Relaxed structures: Pm-3m PrCd(110) on Fm-3m CaF2(110)

1 cell of PrCd(110) on 1 of CaF2(110), with [001] along [1-10]; the film is strained by −0.3% and −0.3% in the plane and +0.4% along its normal. The learned potential PET-MAD placed the film on the substrate, for up to three pairs of terminations. DFT then relaxed up to 6 Å on each side of the interface, with the rest of the substrate held and the rest of the film rigid, and the same atoms of each slab alone.

The interface (10 Ca, 5 Cd, 20 F and 5 Pr atoms), relaxed in r2SCAN+rVV10:
40
Lattice="3.8374 0 0 0 5.4269 0 0 0 44.8" pbc="T T F"
F 0.003 1.426 6.763
F 0.003 4 6.771
Ca 1.921 2.713 6.95
Ca 0.001 0 8.622
F 1.921 1.349 8.725
F 1.921 4.078 8.727
F 0.001 1.355 10.608
Ca 1.919 2.713 10.644
F 0.001 4.071 10.609
Ca 0 0 12.538
F 1.919 1.357 12.538
F 1.919 4.07 12.538
F 0 1.357 14.457
Ca 1.919 2.713 14.457
F 0 4.07 14.457
Ca 0 0 16.376
F 1.919 1.357 16.376
F 1.919 4.07 16.376
F 0 1.357 18.294
Ca 1.919 2.713 18.294
F 0 4.07 18.294
Ca 0 0 20.202
F 1.919 1.355 20.206
F 1.919 4.072 20.206
F 0 1.36 22.111
Ca 1.919 2.714 22.134
F 0 4.068 22.111
Ca 0 0.001 24
F 1.919 1.38 24.061
F 1.919 4.048 24.061
Pr 1.918 2.714 26.22
Cd 3.836 0.002 27.149
Cd 3.835 2.72 29.125
Pr 1.916 0.007 29.669
Cd 3.835 0.012 32.321
Pr 1.916 2.725 32.321
Pr 1.912 0.01 35.019
Cd 0.003 2.728 35.313
Cd 0.001 0.014 37.716
Pr 1.917 2.724 37.989

The strained slab of Pm-3m PrCd(110) alone (5 Cd and 5 Pr atoms), relaxed in r2SCAN+rVV10:
10
Lattice="3.8374 0 0 0 5.4269 0 0 0 25.6" pbc="T T F"
Cd 3.827 0.02 7.372
Pr 1.908 2.733 7.444
Pr 1.908 0.02 10.035
Cd 3.827 2.733 10.086
Cd 3.826 0.02 12.799
Pr 1.908 2.733 12.799
Pr 1.904 0.018 15.497
Cd 3.833 2.736 15.791
Cd 3.83 0.022 18.194
Pr 1.909 2.732 18.467
